Relaxed structures: C2/c Ta2O5(100) on I-42d AgAlS2(103)

4 cells of Ta2O5(100) on 2 of AgAlS2(103), with [001] along [010]; the film is strained by +3.6% and +3.2% in the plane and −2.0% along its normal. The learned potential PET-MAD placed the film on the substrate, for up to three pairs of terminations. DFT then relaxed up to 6 Å on each side of the interface, with the rest of the substrate held and the rest of the film rigid, and the same atoms of each slab alone.

The interface (28 Ag, 28 Al, 120 O, 56 S and 48 Ta atoms), relaxed in r2SCAN+rVV10:
280
Lattice="5.7075 0 0 0 19.9703 0 0 0 51.84" pbc="T T F"
S 4.802 2.628 6.732
S 1.948 12.613 6.732
S 1.417 8.482 7.162
S 4.27 18.467 7.162
Ag 3.002 3.987 7.397
Ag 0.149 13.972 7.397
Ag 3.39 0.79 7.707
Ag 0.536 10.775 7.707
S 1.149 4.982 8.518
Al 0.466 7.095 8.45
S 4.003 14.967 8.518
Al 3.32 17.081 8.45
Al 5.658 3.003 8.708
Al 2.804 12.988 8.708
S 1.4 1.317 9.261
Ag 2.614 9.203 9.263
S 4.254 11.303 9.261
Ag 5.467 19.189 9.263
S 4.513 7.44 9.894
S 1.659 17.425 9.894
Ag 2.955 5.45 10.312
Ag 0.101 15.435 10.312
S 4.313 3.328 10.529
S 1.46 13.314 10.529
Al 2.821 1.688 10.974
Al 5.675 11.673 10.974
S 1.21 9.811 11.356
S 4.064 19.797 11.356
Al 0 7.956 11.748
Al 2.854 17.941 11.748
S 1.427 6.265 12.229
S 4.281 16.25 12.229
Ag 0 4.165 12.467
Ag 2.854 14.15 12.467
S 1.679 2.28 12.834
S 4.532 12.265 12.834
Ag 0 0.396 13.201
Ag 2.854 10.381 13.201
S 4.281 8.281 13.439
S 1.427 18.266 13.439
Al 2.854 6.612 13.935
Al 0 16.597 13.935
S 4.029 4.727 14.303
S 1.175 14.712 14.303
Al 2.854 2.843 14.67
Al 0 12.828 14.67
S 4.281 1.174 15.166
S 1.427 11.159 15.166
Ag 0 9.059 15.404
Ag 2.854 19.044 15.404
S 1.679 7.174 15.771
S 4.532 17.159 15.771
Ag 0 5.289 16.138
Ag 2.854 15.275 16.138
S 1.427 3.189 16.376
S 4.281 13.174 16.376
Al 0 1.52 16.873
Al 2.854 11.505 16.873
S 4.029 9.621 17.24
S 1.175 19.606 17.24
Al 2.854 7.736 17.607
Al 0 17.721 17.607
S 4.281 6.067 18.104
S 1.427 16.052 18.104
Ag 2.854 3.967 18.341
Ag 0 13.952 18.341
S 4.532 2.083 18.709
S 1.679 12.068 18.709
Ag 2.854 0.198 19.076
Ag 0 10.183 19.076
S 1.427 8.083 19.313
S 4.281 18.068 19.313
Al 0 6.414 19.81
Al 2.854 16.399 19.81
S 1.175 4.529 20.177
S 4.029 14.514 20.177
Al 0 2.645 20.544
Al 2.854 12.63 20.544
S 1.427 0.976 21.041
S 4.281 10.961 21.041
Ag 0.18 18.754 21.181
Ag 3.015 8.736 21.259
S 1.681 16.83 21.667
S 4.62 6.855 21.789
Ag 2.728 5.104 22.131
Ag 5.575 15.075 22.141
S 1.41 12.988 22.241
S 4.299 3.028 22.272
Al 2.901 1.304 22.682
Al 0 11.309 22.729
S 4.018 19.359 22.823
S 1.17 9.376 22.956
Al 2.824 17.556 23.477
Al 0.091 7.525 23.644
S 4.246 15.932 24.125
Ag 0.072 3.783 24.218
Ag 2.668 13.962 24.218
S 1.527 5.86 24.281
S 4.422 12.061 24.431
S 1.709 1.836 24.522
Ag 3.189 9.855 24.548
Ag 0.109 19.924 24.547
S 1.455 17.912 25.158
S 4.394 7.837 25.422
Al 5.683 16.409 25.787
Al 3.091 6.061 25.93
S 4.084 3.923 26.148
S 1.222 10.386 26.105
Al 0.147 12.323 26.137
Al 3.154 1.663 26.212
S 1.099 14.424 26.152
S 4.032 19.573 26.313
O 5.421 16.817 27.522
O 2.63 6.604 27.575
O 5.259 12.146 27.779
O 2.569 1.927 27.854
O 5.449 1.81 28.043
O 5.561 6.745 28.049
O 2.575 17.025 28.017
O 2.616 11.956 28.279
Ta 4.006 18.247 28.43
Ta 1.408 10.553 28.471
Ta 4.24 8.01 28.554
O 2.584 9.141 28.601
Ta 1.229 15.729 28.584
Ta 4.211 3.142 28.669
O 5.384 9.413 28.68
Ta 1.187 0.713 28.81
Ta 1.314 5.67 28.793
O 2.64 14.496 28.817
O 5.67 4.321 28.918
O 2.727 4.395 28.937
Ta 4.061 13.184 28.861
O 5.421 14.521 28.944
O 0.033 19.227 28.863
O 2.757 19.549 28.975
O 4.047 17.605 30.339
O 4.025 2.487 30.447
O 4.03 7.507 30.353
O 1.052 11.187 30.354
O 1.131 16.321 30.396
O 1.157 1.441 30.51
O 1.276 6.398 30.491
O 4.119 12.433 30.555
O 2.192 4.186 31.801
O 5.056 4.654 31.78
O 2.194 9.174 31.778
O 5.03 9.606 31.789
O 2.181 14.166 31.776
O 5.031 14.652 31.809
O 2.18 19.178 31.783
O 5.031 19.653 31.802
Ta 0.809 10.655 32.113
Ta 3.682 18.149 32.086
Ta 0.81 0.63 32.227
Ta 3.668 3.177 32.185
Ta 0.817 5.636 32.227
Ta 3.679 8.195 32.152
Ta 3.652 13.188 32.245
Ta 0.815 15.647 32.151
O 2.714 1.609 32.932
O 5.558 2.247 32.944
O 2.729 6.594 32.926
O 5.562 7.215 32.924
O 2.687 11.583 32.917
O 5.564 12.222 32.932
O 2.721 16.568 32.902
O 5.563 17.229 32.909
O 3.861 4.087 34.043
O 0.996 4.74 34.05
O 3.861 9.08 34.043
O 0.996 9.733 34.05
O 3.861 14.072 34.043
O 0.996 14.725 34.05
O 3.861 19.065 34.043
O 0.996 19.718 34.05
Ta 2.913 0.696 34.795
Ta 0.05 3.156 34.798
Ta 2.913 5.689 34.795
Ta 0.05 8.148 34.798
Ta 2.913 10.681 34.795
Ta 0.05 13.141 34.798
Ta 2.913 15.674 34.795
Ta 0.05 18.134 34.798
O 4.401 1.662 35.188
O 1.544 2.169 35.18
O 4.401 6.655 35.188
O 1.544 7.161 35.18
O 4.401 11.647 35.188
O 1.544 12.154 35.18
O 4.401 16.64 35.188
O 1.544 17.146 35.18
O 5.302 3.838 36.525
O 2.491 4.989 36.527
O 5.302 8.83 36.525
O 2.491 9.981 36.527
O 5.302 13.823 36.525
O 2.491 14.974 36.527
O 5.302 18.815 36.525
O 2.491 19.967 36.527
O 0.53 1.661 37.872
O 3.381 2.173 37.862
O 0.53 6.653 37.872
O 3.381 7.166 37.862
O 0.53 11.646 37.872
O 3.381 12.158 37.862
O 0.53 16.638 37.872
O 3.381 17.151 37.862
Ta 2.028 0.679 38.251
Ta 4.871 3.136 38.254
Ta 2.028 5.671 38.251
Ta 4.871 8.128 38.254
Ta 2.028 10.664 38.251
Ta 4.871 13.121 38.254
Ta 2.028 15.656 38.251
Ta 4.871 18.114 38.254
O 1.085 4.083 39.002
O 3.926 4.737 39.008
O 1.085 9.076 39.002
O 3.926 9.729 39.008
O 1.085 14.068 39.002
O 3.926 14.722 39.008
O 1.085 19.061 39.002
O 3.926 19.714 39.008
O 2.219 1.591 40.116
O 5.062 2.244 40.122
O 2.219 6.583 40.116
O 5.062 7.236 40.122
O 2.219 11.576 40.116
O 5.062 12.229 40.122
O 2.219 16.568 40.116
O 5.062 17.222 40.122
Ta 4.132 0.641 40.866
Ta 1.28 3.19 40.863
Ta 4.132 5.634 40.866
Ta 1.28 8.182 40.863
Ta 4.132 10.626 40.866
Ta 1.28 13.175 40.863
Ta 4.132 15.619 40.866
Ta 1.28 18.167 40.863
O 2.762 4.168 41.261
O 5.618 4.654 41.251
O 2.762 9.16 41.261
O 5.618 9.647 41.251
O 2.762 14.153 41.261
O 5.618 14.639 41.251
O 2.762 19.145 41.261
O 5.618 19.632 41.251
O 3.751 1.278 42.621
O 0.898 2.544 42.616
O 3.751 6.271 42.621
O 0.898 7.537 42.616
O 3.751 11.264 42.621
O 0.898 12.529 42.616
O 3.751 16.256 42.621
O 0.898 17.522 42.616
Ta 3.725 0.759 44.431
Ta 0.871 3.063 44.427
Ta 3.725 5.751 44.431
Ta 0.871 8.056 44.427
Ta 3.725 10.744 44.431
Ta 0.871 13.048 44.427
Ta 3.725 15.736 44.431
Ta 0.871 18.041 44.427
O 2.269 4.417 44.479
O 5.123 4.388 44.479
O 2.269 9.41 44.479
O 5.123 9.381 44.479
O 2.269 14.402 44.479
O 5.123 14.374 44.479
O 2.269 19.395 44.479
O 5.123 19.366 44.479
O 2.292 1.914 45.109
O 5.147 1.898 45.109
O 2.292 6.907 45.109
O 5.147 6.89 45.109
O 2.292 11.899 45.109
O 5.147 11.883 45.109
O 2.292 16.892 45.109
O 5.147 16.875 45.109

The strained slab of C2/c Ta2O5(100) alone (120 O and 48 Ta atoms), relaxed in r2SCAN+rVV10:
168
Lattice="5.7075 0 0 0 19.9703 0 0 0 30.24" pbc="T T F"
O 2.604 1.937 6.536
O 5.459 1.908 6.536
O 2.604 6.93 6.536
O 5.459 6.901 6.536
O 2.605 11.922 6.536
O 5.459 11.893 6.536
O 2.604 16.915 6.536
O 5.46 16.886 6.536
Ta 1.2 0.769 7.214
Ta 4.053 3.07 7.211
O 2.629 4.429 7.198
O 5.482 4.409 7.197
Ta 1.2 5.762 7.214
Ta 4.053 8.062 7.211
O 2.628 9.422 7.198
O 5.482 9.401 7.197
Ta 1.2 10.755 7.214
Ta 4.053 13.055 7.211
O 2.629 14.415 7.199
O 5.482 14.394 7.197
Ta 1.2 15.747 7.214
Ta 4.053 18.047 7.211
O 2.628 19.407 7.198
O 5.482 19.386 7.196
O 1.165 1.292 9.024
O 4.019 2.545 9.02
O 1.165 6.285 9.024
O 4.019 7.537 9.02
O 1.165 11.278 9.024
O 4.019 12.53 9.02
O 1.165 16.27 9.024
O 4.019 17.522 9.02
O 2.171 4.174 10.4
O 5.026 4.654 10.395
O 2.171 9.166 10.4
O 5.026 9.646 10.395
O 2.171 14.159 10.4
O 5.026 14.639 10.395
O 2.171 19.151 10.4
O 5.026 19.631 10.395
Ta 0.805 0.647 10.777
Ta 3.66 3.188 10.774
Ta 0.805 5.64 10.777
Ta 3.66 8.181 10.774
Ta 0.805 10.632 10.776
Ta 3.66 13.174 10.774
Ta 0.805 15.625 10.777
Ta 3.66 18.166 10.774
O 2.709 1.593 11.52
O 5.558 2.238 11.523
O 2.709 6.586 11.52
O 5.558 7.231 11.523
O 2.709 11.579 11.52
O 5.558 12.223 11.523
O 2.709 16.571 11.52
O 5.558 17.216 11.523
O 3.856 4.085 12.641
O 0.992 4.738 12.647
O 3.856 9.077 12.641
O 0.992 9.73 12.647
O 3.856 14.07 12.641
O 0.992 14.723 12.647
O 3.856 19.062 12.641
O 0.992 19.716 12.647
Ta 2.908 0.694 13.392
Ta 0.045 3.154 13.396
Ta 2.908 5.686 13.392
Ta 0.045 8.146 13.396
Ta 2.908 10.679 13.392
Ta 0.045 13.139 13.396
Ta 2.908 15.672 13.392
Ta 0.045 18.131 13.396
O 4.397 1.66 13.786
O 1.54 2.166 13.778
O 4.397 6.652 13.786
O 1.54 7.159 13.778
O 4.397 11.645 13.786
O 1.54 12.151 13.778
O 4.397 16.638 13.786
O 1.54 17.144 13.778
O 5.297 3.835 15.123
O 2.486 4.987 15.125
O 5.297 8.828 15.123
O 2.486 9.979 15.125
O 5.297 13.82 15.123
O 2.486 14.972 15.125
O 5.297 18.813 15.123
O 2.486 19.964 15.125
O 0.525 1.658 16.47
O 3.376 2.171 16.46
O 0.525 6.651 16.47
O 3.376 7.164 16.46
O 0.525 11.644 16.47
O 3.376 12.156 16.46
O 0.525 16.636 16.47
O 3.376 17.149 16.46
Ta 2.024 0.676 16.849
Ta 2.024 5.669 16.849
Ta 2.024 10.662 16.849
Ta 2.024 15.654 16.849
Ta 4.867 3.134 16.852
Ta 4.867 8.126 16.852
Ta 4.867 13.119 16.852
Ta 4.867 18.111 16.852
O 1.081 4.081 17.6
O 3.922 4.734 17.605
O 1.081 9.073 17.6
O 3.922 9.727 17.605
O 1.081 14.066 17.6
O 3.922 14.719 17.605
O 1.081 19.059 17.6
O 3.922 19.712 17.605
O 2.215 1.588 18.714
O 5.058 2.241 18.72
O 2.215 6.581 18.714
O 5.058 7.234 18.72
O 2.215 11.574 18.714
O 5.058 12.227 18.72
O 2.215 16.566 18.714
O 5.058 17.219 18.72
Ta 4.127 0.639 19.463
Ta 1.276 3.187 19.461
Ta 4.127 5.632 19.463
Ta 1.276 8.18 19.461
Ta 4.127 10.624 19.463
Ta 1.276 13.172 19.461
Ta 4.127 15.617 19.463
Ta 1.276 18.165 19.461
O 5.613 4.652 19.849
O 5.613 9.644 19.849
O 5.613 14.637 19.849
O 5.613 19.63 19.849
O 2.757 4.165 19.858
O 2.757 9.158 19.858
O 2.757 14.151 19.858
O 2.757 19.143 19.858
O 3.747 1.276 21.218
O 0.893 2.542 21.214
O 3.747 6.269 21.218
O 0.893 7.534 21.214
O 3.747 11.261 21.218
O 0.893 12.527 21.214
O 3.747 16.254 21.218
O 0.893 17.52 21.214
Ta 3.721 0.756 23.029
Ta 0.867 3.061 23.025
Ta 3.721 5.749 23.029
Ta 0.867 8.053 23.025
Ta 3.721 10.741 23.029
Ta 0.867 13.046 23.025
Ta 3.721 15.734 23.029
Ta 0.867 18.038 23.025
O 2.264 4.415 23.077
O 5.119 4.386 23.077
O 2.264 9.407 23.077
O 5.119 9.379 23.077
O 2.264 14.4 23.077
O 5.119 14.371 23.077
O 2.264 19.392 23.077
O 5.119 19.364 23.077
O 2.287 1.912 23.707
O 5.142 1.895 23.707
O 2.287 6.904 23.707
O 5.142 6.888 23.707
O 2.287 11.897 23.707
O 5.142 11.88 23.707
O 2.287 16.89 23.707
O 5.142 16.873 23.707

The interface (28 Ag, 28 Al, 120 O, 56 S and 48 Ta atoms), relaxed in r2SCAN+rVV10:
280
Lattice="5.7075 0 0 0 19.9703 0 0 0 53.76" pbc="T T F"
S 1.427 3.585 7.198
S 4.281 13.57 7.198
S 1.149 0.005 8.203
S 4.002 9.991 8.203
Al 0.502 2.16 8.412
Al 3.356 12.145 8.412
Ag 2.536 4.278 9.247
Ag 5.39 14.263 9.247
S 4.2 6.455 9.338
S 1.346 16.441 9.338
Al 3.166 8.375 9.431
Al 0.312 18.36 9.431
S 4.541 2.518 9.885
S 1.688 12.503 9.885
Ag 2.708 0.746 10.092
Ag 5.562 10.731 10.092
S 1.262 8.58 10.524
S 4.116 18.565 10.524
Al 5.674 6.737 10.986
Al 2.821 16.722 10.986
S 1.216 4.922 11.386
S 4.07 14.907 11.386
Al 5.685 3.061 11.73
Al 2.831 13.046 11.73
S 1.419 1.375 12.222
S 4.273 11.361 12.222
Ag 2.852 9.237 12.414
Ag 5.705 19.222 12.414
S 4.525 7.368 12.848
S 1.671 17.353 12.848
Ag 2.854 5.487 13.213
Ag 0 15.473 13.213
S 4.281 3.387 13.451
S 1.427 13.372 13.451
Al 2.854 1.718 13.948
Al 0 11.703 13.948
S 1.175 9.819 14.315
S 4.029 19.804 14.315
Al 0 7.934 14.682
Al 2.854 17.919 14.682
S 1.427 6.265 15.179
S 4.281 16.25 15.179
Ag 0 4.165 15.416
Ag 2.854 14.15 15.416
S 1.679 2.28 15.783
S 4.532 12.265 15.783
Ag 0 0.396 16.151
Ag 2.854 10.381 16.151
S 4.281 8.281 16.388
S 1.427 18.266 16.388
Al 2.854 6.612 16.885
Al 0 16.597 16.885
S 4.029 4.727 17.252
S 1.175 14.712 17.252
Al 2.854 2.843 17.619
Al 0 12.828 17.619
S 4.281 1.174 18.116
S 1.427 11.159 18.116
Ag 0 9.059 18.354
Ag 2.854 19.044 18.354
S 1.679 7.174 18.721
S 4.532 17.159 18.721
Ag 0 5.289 19.088
Ag 2.854 15.275 19.088
S 1.427 3.189 19.326
S 4.281 13.174 19.326
Al 0 1.52 19.822
Al 2.854 11.505 19.822
S 4.029 9.621 20.189
S 1.175 19.606 20.189
Al 2.854 7.736 20.557
Al 0 17.721 20.557
S 4.281 6.067 21.053
S 1.427 16.052 21.053
Ag 2.854 3.967 21.291
Ag 0 13.952 21.291
S 4.532 2.083 21.658
S 1.679 12.068 21.658
Ag 2.854 0.198 22.025
Ag 0 10.183 22.025
S 1.427 8.083 22.263
S 4.281 18.068 22.263
Al 5.692 6.418 22.767
Al 2.862 16.371 22.753
S 1.183 4.556 23.136
S 4.085 14.526 23.177
Al 5.641 2.709 23.523
Al 2.841 12.661 23.509
S 1.455 1.107 23.899
S 4.29 10.981 23.938
Ag 0.353 18.855 23.983
Ag 2.953 8.843 24.25
S 1.63 16.799 24.626
S 4.524 6.867 24.675
Ag 2.595 4.908 25.245
S 1.415 13.045 25.223
S 4.288 3.009 25.312
Ag 5.39 15.014 25.378
S 4.074 19.388 25.602
Al 2.818 1.293 25.684
Al 5.692 11.357 25.683
S 1.168 9.413 26.015
Al 0.422 7.345 26.136
Al 3.19 17.443 26.06
Ag 3.058 13.967 26.945
Ag 0.433 3.561 27.005
S 1.537 5.899 27.262
Ag 3.198 9.792 27.367
S 4.459 11.847 27.404
S 4.289 16.152 27.353
Ag 5.628 19.833 27.36
S 1.762 1.463 27.574
O 0.099 8.808 29.303
O 2.983 18.772 29.305
O 3.006 3.748 29.425
O 0.122 3.863 29.4
O 2.968 8.726 29.363
O 0.112 13.809 29.438
O 2.921 13.768 29.389
O 0.119 18.801 29.375
Ta 1.682 0.048 29.991
Ta 1.647 4.995 30.023
Ta 4.476 12.571 29.972
Ta 4.447 17.575 30.017
O 0.162 1.343 30.125
O 3.086 6.284 30.137
Ta 4.495 7.637 30.14
Ta 1.567 9.917 30.121
O 2.929 11.244 30.092
O 0.151 16.281 30.142
Ta 4.479 2.674 30.176
O 0.195 6.352 30.201
O 0.128 11.239 30.229
Ta 1.594 14.932 30.154
O 2.956 16.288 30.189
O 3.097 1.291 30.343
O 1.572 4.45 31.839
O 4.359 13.116 31.822
O 4.391 18.137 31.828
O 1.544 19.433 31.817
O 4.465 3.285 31.938
O 4.425 8.248 31.902
O 1.558 9.328 31.893
O 1.564 14.334 31.92
O 5.415 1.076 33.23
O 2.563 1.555 33.232
O 5.421 6.074 33.231
O 2.569 6.539 33.23
O 5.418 11.05 33.235
O 2.559 11.504 33.223
O 5.415 16.041 33.233
O 2.562 16.514 33.23
Ta 1.2 0.074 33.575
Ta 4.046 2.527 33.646
Ta 1.195 5.072 33.599
Ta 4.045 7.523 33.641
Ta 1.192 10.07 33.631
Ta 4.042 12.519 33.581
Ta 1.189 15.059 33.645
Ta 4.049 17.512 33.593
O 0.246 18.455 34.347
O 3.094 19.101 34.35
O 0.25 3.487 34.365
O 3.087 4.125 34.369
O 0.24 8.474 34.37
O 3.089 9.107 34.372
O 0.231 13.461 34.359
O 3.091 14.1 34.363
O 1.389 0.976 35.48
O 4.231 1.629 35.486
O 1.389 5.968 35.48
O 4.231 6.622 35.486
O 1.389 10.961 35.48
O 4.231 11.614 35.486
O 1.389 15.954 35.48
O 4.231 16.607 35.486
Ta 3.285 0.045 36.234
Ta 0.441 2.578 36.231
Ta 3.285 5.037 36.234
Ta 0.441 7.57 36.231
Ta 3.285 10.03 36.234
Ta 0.441 12.563 36.231
Ta 3.285 15.023 36.234
Ta 0.441 17.555 36.231
O 1.929 3.544 36.624
O 4.78 4.05 36.617
O 1.929 8.536 36.624
O 4.78 9.043 36.617
O 1.929 13.529 36.624
O 4.78 14.035 36.617
O 1.929 18.521 36.624
O 4.78 19.028 36.617
O 2.83 0.727 37.962
O 0.019 1.878 37.964
O 2.83 5.719 37.962
O 0.019 6.87 37.964
O 2.83 10.712 37.962
O 0.019 11.863 37.964
O 2.83 15.704 37.962
O 0.019 16.856 37.964
O 3.765 3.542 39.309
O 0.909 4.055 39.299
O 3.765 8.535 39.309
O 0.909 9.047 39.299
O 3.765 13.527 39.309
O 0.909 14.04 39.299
O 3.765 18.52 39.309
O 0.909 19.032 39.299
Ta 2.399 0.025 39.691
Ta 5.264 2.56 39.688
Ta 2.399 5.017 39.691
Ta 5.264 7.553 39.688
Ta 2.399 10.01 39.691
Ta 5.264 12.546 39.688
Ta 2.399 15.003 39.691
Ta 5.264 17.538 39.688
O 4.321 0.972 40.439
O 1.454 1.625 40.444
O 4.321 5.965 40.439
O 1.454 6.618 40.444
O 4.321 10.957 40.439
O 1.454 11.611 40.444
O 4.321 15.95 40.439
O 1.454 16.603 40.444
O 5.455 3.472 41.553
O 2.59 4.125 41.559
O 5.455 8.465 41.553
O 2.59 9.118 41.559
O 5.455 13.457 41.553
O 2.59 14.11 41.559
O 5.455 18.45 41.553
O 2.59 19.103 41.559
Ta 4.516 0.079 42.3
Ta 1.66 2.523 42.302
Ta 4.516 5.071 42.3
Ta 1.66 7.515 42.302
Ta 4.516 10.064 42.3
Ta 1.66 12.508 42.302
Ta 4.516 15.056 42.3
Ta 1.66 17.5 42.302
O 0.29 1.057 42.697
O 3.145 1.543 42.687
O 0.29 6.049 42.697
O 3.145 6.536 42.687
O 0.29 11.042 42.697
O 3.145 11.528 42.687
O 0.29 16.035 42.697
O 3.145 16.521 42.687
O 1.279 3.16 44.057
O 4.133 4.426 44.052
O 1.279 8.153 44.057
O 4.133 9.418 44.052
O 1.279 13.145 44.057
O 4.133 14.411 44.052
O 1.279 18.138 44.057
O 4.133 19.403 44.052
O 2.651 1.277 45.916
O 5.504 1.306 45.916
Ta 1.253 2.64 45.867
Ta 4.106 4.944 45.864
O 2.651 6.27 45.916
O 5.504 6.299 45.916
Ta 1.253 7.633 45.867
Ta 4.106 9.937 45.864
O 2.651 11.263 45.916
O 5.504 11.291 45.916
Ta 1.253 12.625 45.867
Ta 4.106 14.93 45.864
O 2.651 16.255 45.916
O 5.504 16.284 45.916
Ta 1.253 17.618 45.867
Ta 4.106 19.922 45.864
O 2.675 3.779 46.546
O 5.527 3.796 46.546
O 2.675 8.772 46.546
O 5.527 8.788 46.546
O 2.675 13.764 46.546
O 5.527 13.781 46.546
O 2.675 18.757 46.546
O 5.527 18.774 46.546
